Relaxed surfaces of Y6MnBi2 (P-62m)

Miller indices refer to the conventional cell with roughly a = 8.3 Å, c = 4.4 Å. A slab's termination, or an adsorbate's site, needn't be the most stable one. Unless it was free, the lattice is the bulk crystal's, which may come from another functional.

A (11-20) slab (6 Bi, 3 Mn and 18 Y atoms, net moment 0.2 μB), relaxed in r2SCAN with the first 9 atoms held:
27
Lattice="4.4342 0 0 0 14.3375 0 0 0 26.5362" pbc="T T F"
Y 2.217 7.169 11.789
Y 0 4.286 12.097
Y 0 10.051 12.097
Y 0 0 12.951
Bi 2.217 2.39 13.761
Mn 0 7.169 13.761
Bi 2.217 11.948 13.761
Y 2.217 5.461 14.747
Y 2.217 8.877 14.747
Y 2.217 0 7.604
Y 0 2.842 8.172
Y 0 11.495 8.172
Y 0 7.169 9.213
Bi 2.217 4.853 9.466
Bi 2.217 9.484 9.466
Mn 0 0 9.595
Y 2.217 1.713 10.588
Y 2.217 12.624 10.588
Y 2.217 0 15.944
Y 0 2.913 16.269
Y 0 11.425 16.269
Y 0 7.169 17.1
Mn 0 0 17.781
Bi 2.217 4.799 17.857
Bi 2.217 9.539 17.857
Y 2.217 1.822 18.91
Y 2.217 12.516 18.91

A (10-10) slab (4 Bi, 2 Mn and 12 Y atoms, net moment 0.5 μB), relaxed in r2SCAN:
18
Lattice="4.4342 0 0 0 8.2778 0 0 0 28.2338" pbc="T T F"
Y 0 6.017 7.89
Bi 2.217 0.004 8.229
Y 2.217 3.134 8.682
Y 0 0.79 10.515
Mn 0 4.102 10.456
Y 2.217 6.069 10.562
Y 2.217 3.114 12.194
Bi 2.217 8.247 12.947
Y 0 5.774 13.428
Y 0 1.635 14.806
Bi 2.217 4.108 15.287
Y 2.217 7.253 16.04
Y 2.217 1.931 17.672
Y 0 4.929 17.719
Mn 0 8.241 17.778
Y 2.217 7.273 19.552
Bi 2.217 4.143 20.004
Y 0 1.878 20.344

A (21-30) slab (8 Bi, 4 Mn and 24 Y atoms, net moment 0.5 μB), relaxed in r2SCAN with the first 12 atoms held:
36
Lattice="4.4342 0 0 0 21.9009 0 0 0 26.8987" pbc="T T F"
Y 0 20.32 11.449
Bi 2.217 6.257 11.635
Mn 0 1.564 12.539
Y 0 11.902 13.069
Y 0 16.273 13.097
Y 2.217 3.428 13.184
Y 2.217 9.013 13.311
Bi 2.217 18.772 13.442
Y 2.217 0.073 13.83
Y 0 6.241 14.159
Bi 2.217 14.079 14.345
Mn 0 9.386 15.248
Y 2.217 15.241 7.85
Y 0 18.248 7.964
Y 0 12.551 8.925
Bi 2.217 20.289 9.016
Mn 0 15.589 9.801
Y 2.217 1.206 10.5
Y 2.217 17.439 10.5
Y 0 4.094 10.61
Bi 2.217 10.799 10.576
Y 0 8.479 10.818
Y 2.217 14.097 11.097
Y 0 2.221 15.849
Y 2.217 11.259 15.843
Y 0 19.795 15.801
Y 2.217 16.882 16.035
Bi 2.217 4.685 16.074
Y 2.217 7.833 16.638
Y 0 14.132 16.878
Bi 2.217 0.045 17.008
Mn 0 17.265 17.833
Y 0 10.328 18.31
Y 2.217 19.258 18.61
Bi 2.217 12.623 18.777
Y 2.217 15.72 19.297

A (11-21) slab (8 Bi, 4 Mn and 24 Y atoms, net moment 1.5 μB), relaxed in r2SCAN with the first 18 atoms held:
36
Lattice="9.3906 0 0 -1.5546 9.261 0 0 0 25.9608" pbc="T T F"
Bi 6.789 0.625 10.676
Bi -0.508 6.799 10.676
Y 7.122 3.954 10.972
Y 2.721 7.678 10.972
Y 4.01 2.095 11.397
Y 1.402 4.301 11.397
Y 0.627 0.741 11.596
Mn 4.188 4.949 12.188
Y 6.104 7.214 12.259
Bi 3.141 0.012 13.701
Bi -0.508 3.099 13.701
Y 6.369 0.891 13.997
Y -0.175 6.429 13.997
Y 6.104 4.569 14.422
Y 3.496 6.776 14.422
Y 2.721 3.215 14.622
Mn 6.281 7.424 15.214
Y 0.362 0.427 15.285
Bi 6.796 4.254 7.66
Bi 3.071 7.407 7.66
Y 5.062 1.337 8.092
Y 0.48 5.213 8.092
Y 8.699 1.817 8.312
Y 0.352 8.88 8.312
Y 6.318 7.467 8.601
Mn 2.06 2.435 9.187
Y 4.043 4.778 9.177
Bi 5.268 2.513 16.799
Bi 1.606 5.611 16.799
Y 8.547 3.414 16.936
Y 1.952 8.994 16.936
Y 4.838 5.718 17.478
Y 8.182 7.024 17.458
Y 5.572 9.232 17.458
Mn 0.706 0.834 18.062
Y 2.537 2.998 18.327
